Relaxed structures: Fm-3m TaC(100) on P63/mmc Nb2GaC(0001)

7 cells of TaC(100) on 8 of Nb2GaC(0001), with [011] along [11-20]; the film is strained by −0.8% and −1.8% in the plane and +0.5% along its normal. The learned potential PET-MAD placed the film on the substrate, for up to three pairs of terminations. DFT then relaxed up to 6 Å on each side of the interface, with the rest of the substrate held and the rest of the film rigid, and the same atoms of each slab alone.

The interface (58 C, 16 Ga, 32 Nb and 42 Ta atoms), relaxed in r2SCAN+rVV10:
148
Lattice="3.1261 0 0 0 21.6586 0 0 0 38.4" pbc="T T F"
Ga 0.003 1.801 6.741
Ga 1.566 4.508 6.741
Ga 0.003 7.216 6.741
Ga 1.566 9.923 6.741
Ga 0.003 12.63 6.741
Ga 1.566 15.338 6.741
Ga 0.003 18.045 6.741
Ga 1.566 20.752 6.741
Nb 1.561 0.902 8.842
Nb 3.124 3.61 8.842
Nb 1.561 6.317 8.842
Nb 3.124 9.024 8.842
Nb 1.561 11.732 8.842
Nb 3.124 14.439 8.842
Nb 1.561 17.146 8.842
Nb 3.124 19.853 8.842
C 3.123 0 10.067
C 1.56 2.707 10.067
C 3.123 5.414 10.067
C 1.56 8.122 10.067
C 3.123 10.829 10.067
C 1.56 13.536 10.067
C 3.123 16.244 10.067
C 1.56 18.951 10.067
Nb 3.124 1.805 11.292
Nb 1.56 4.512 11.292
Nb 3.124 7.219 11.292
Nb 1.56 9.927 11.292
Nb 3.124 12.634 11.292
Nb 1.56 15.341 11.292
Nb 3.124 18.049 11.292
Nb 1.56 20.756 11.292
Ga 1.563 0.902 13.454
Ga 0 3.61 13.454
Ga 1.563 6.317 13.454
Ga 0 9.024 13.454
Ga 1.563 11.732 13.454
Ga 0 14.439 13.454
Ga 1.563 17.146 13.454
Ga 0 19.854 13.454
Nb 3.125 1.796 15.497
Nb 1.562 20.741 15.528
Nb 1.562 4.506 15.589
Nb 3.125 7.173 15.7
Nb 1.562 9.908 15.715
Nb 3.125 12.641 15.698
Nb 1.562 15.396 15.671
Nb 3.125 18.09 15.657
C 3.125 0.047 16.666
C 1.562 2.68 16.665
C 3.125 5.316 16.861
C 1.562 8.007 16.942
C 3.125 10.825 16.922
C 1.562 13.531 16.913
C 3.125 16.354 16.887
C 1.562 19.021 16.873
Nb 1.562 0.909 17.95
Nb 3.125 3.371 17.971
Nb 3.125 20.101 17.99
Nb 3.125 8.912 18.133
Nb 3.125 14.572 18.084
Nb 1.562 6.095 18.169
Nb 1.562 11.733 18.184
Nb 1.562 17.287 18.197
C 1.562 20.926 19.702
C 1.562 2.551 19.809
C 1.562 14.86 19.796
C 1.562 8.744 20.107
Ta 3.125 0.924 20.4
C 1.562 5.663 20.416
C 1.562 11.787 20.429
C 1.562 17.822 20.428
Ta 3.125 4.146 20.577
Ta 3.125 7.184 20.589
Ta 3.125 10.278 20.624
Ta 3.125 13.286 20.591
Ta 3.125 16.294 20.628
Ta 3.125 19.323 20.572
C 3.125 0.925 22.597
Ta 1.562 2.454 22.641
Ta 1.562 21.052 22.631
C 3.125 4.032 22.688
Ta 1.562 5.6 22.703
C 3.125 7.136 22.723
Ta 1.562 8.681 22.7
C 3.125 10.229 22.735
Ta 1.562 11.779 22.724
C 3.125 13.297 22.727
Ta 1.562 17.893 22.716
C 3.125 19.469 22.684
Ta 1.562 14.835 22.757
C 3.125 16.374 22.754
Ta 3.125 0.925 24.833
C 1.562 2.465 24.872
Ta 3.125 4.022 24.871
C 1.562 5.57 24.933
Ta 3.125 7.11 24.909
C 1.562 8.664 24.923
Ta 3.125 10.217 24.91
C 1.562 11.753 24.948
Ta 3.125 13.287 24.922
C 1.562 14.849 24.931
Ta 3.125 16.408 24.919
C 1.562 17.949 24.94
Ta 3.125 19.494 24.877
C 1.562 21.046 24.868
C 3.126 0.927 27.146
Ta 1.562 2.474 27.146
C 3.126 4.021 27.146
Ta 1.562 5.569 27.146
C 3.126 7.116 27.146
Ta 1.562 8.663 27.146
C 3.126 10.21 27.146
Ta 1.562 11.757 27.146
C 3.126 13.304 27.146
Ta 1.562 14.851 27.146
C 3.126 16.398 27.146
Ta 1.562 17.945 27.146
C 3.126 19.492 27.146
Ta 1.562 21.039 27.146
Ta 3.126 0.928 29.324
Ta 3.126 4.022 29.324
Ta 3.126 7.117 29.324
Ta 3.126 10.211 29.324
Ta 3.126 13.305 29.324
Ta 3.126 16.399 29.324
Ta 3.126 19.493 29.324
C 1.563 2.476 29.403
C 1.563 5.57 29.403
C 1.563 8.664 29.403
C 1.563 11.758 29.403
C 1.563 14.852 29.403
C 1.563 17.947 29.403
C 1.563 21.041 29.403
Ta 1.567 2.48 31.469
Ta 1.567 5.574 31.469
Ta 1.567 8.668 31.469
Ta 1.567 11.762 31.469
Ta 1.567 14.856 31.469
Ta 1.567 17.95 31.469
Ta 1.567 21.044 31.469
C 0.003 0.932 31.704
C 0.003 4.026 31.704
C 0.003 7.12 31.704
C 0.003 10.214 31.704
C 0.003 13.309 31.704
C 0.003 16.402 31.704
C 0.003 19.497 31.704

The strained slab of Fm-3m TaC(100) alone (42 C and 42 Ta atoms), relaxed in r2SCAN+rVV10:
84
Lattice="3.1261 0 0 0 21.6586 0 0 0 25.6" pbc="T T F"
C 1.564 2.439 7.129
C 1.564 5.533 7.129
C 1.564 8.627 7.129
C 1.564 11.721 7.129
C 1.564 14.815 7.129
C 1.564 17.91 7.129
C 1.564 21.004 7.129
Ta 0.001 0.892 7.348
Ta 0.001 3.986 7.348
Ta 0.001 7.08 7.348
Ta 0.001 10.174 7.348
Ta 0.001 13.268 7.348
Ta 0.001 16.363 7.348
Ta 0.001 19.457 7.348
C 0 0.892 9.422
C 0 3.986 9.422
C 0 7.08 9.422
C 0 10.174 9.422
C 0 13.268 9.422
C 0 16.362 9.422
C 0 19.456 9.422
Ta 1.563 2.439 9.492
Ta 1.563 5.533 9.492
Ta 1.563 8.627 9.492
Ta 1.563 11.721 9.492
Ta 1.563 14.815 9.492
Ta 1.563 17.91 9.492
Ta 1.563 21.004 9.492
Ta 0 0.893 11.637
Ta 0 3.987 11.637
Ta 0 7.081 11.637
Ta 0 10.175 11.637
Ta 0 13.27 11.637
Ta 0 16.364 11.637
Ta 0 19.458 11.637
C 1.563 2.44 11.709
C 1.563 5.534 11.709
C 1.563 8.628 11.709
C 1.563 11.723 11.709
C 1.563 14.817 11.709
C 1.563 17.911 11.709
C 1.563 21.005 11.709
C 0.001 0.892 13.916
Ta 1.564 2.439 13.916
C 0.001 3.986 13.916
Ta 1.564 5.533 13.916
C 0.001 7.08 13.916
Ta 1.564 8.627 13.916
C 0.001 10.174 13.916
Ta 1.564 11.721 13.916
C 0.001 13.268 13.916
Ta 1.564 14.815 13.916
C 0.001 16.362 13.916
Ta 1.564 17.909 13.916
C 0.001 19.456 13.916
Ta 1.564 21.003 13.916
Ta 0.001 0.893 16.094
Ta 0.001 3.987 16.094
Ta 0.001 7.081 16.094
Ta 0.001 10.175 16.094
Ta 0.001 13.269 16.094
Ta 0.001 16.363 16.094
Ta 0.001 19.457 16.094
C 1.564 2.441 16.173
C 1.564 5.535 16.173
C 1.564 8.629 16.173
C 1.564 11.723 16.173
C 1.564 14.817 16.173
C 1.564 17.911 16.173
C 1.564 21.005 16.173
Ta 1.569 2.444 18.238
Ta 1.569 5.538 18.238
Ta 1.569 8.633 18.238
Ta 1.569 11.727 18.238
Ta 1.569 14.821 18.238
Ta 1.569 17.915 18.238
Ta 1.569 21.009 18.238
C 0.005 0.897 18.473
C 0.005 3.991 18.473
C 0.005 7.085 18.473
C 0.005 10.179 18.473
C 0.005 13.273 18.473
C 0.005 16.367 18.473
C 0.005 19.461 18.473
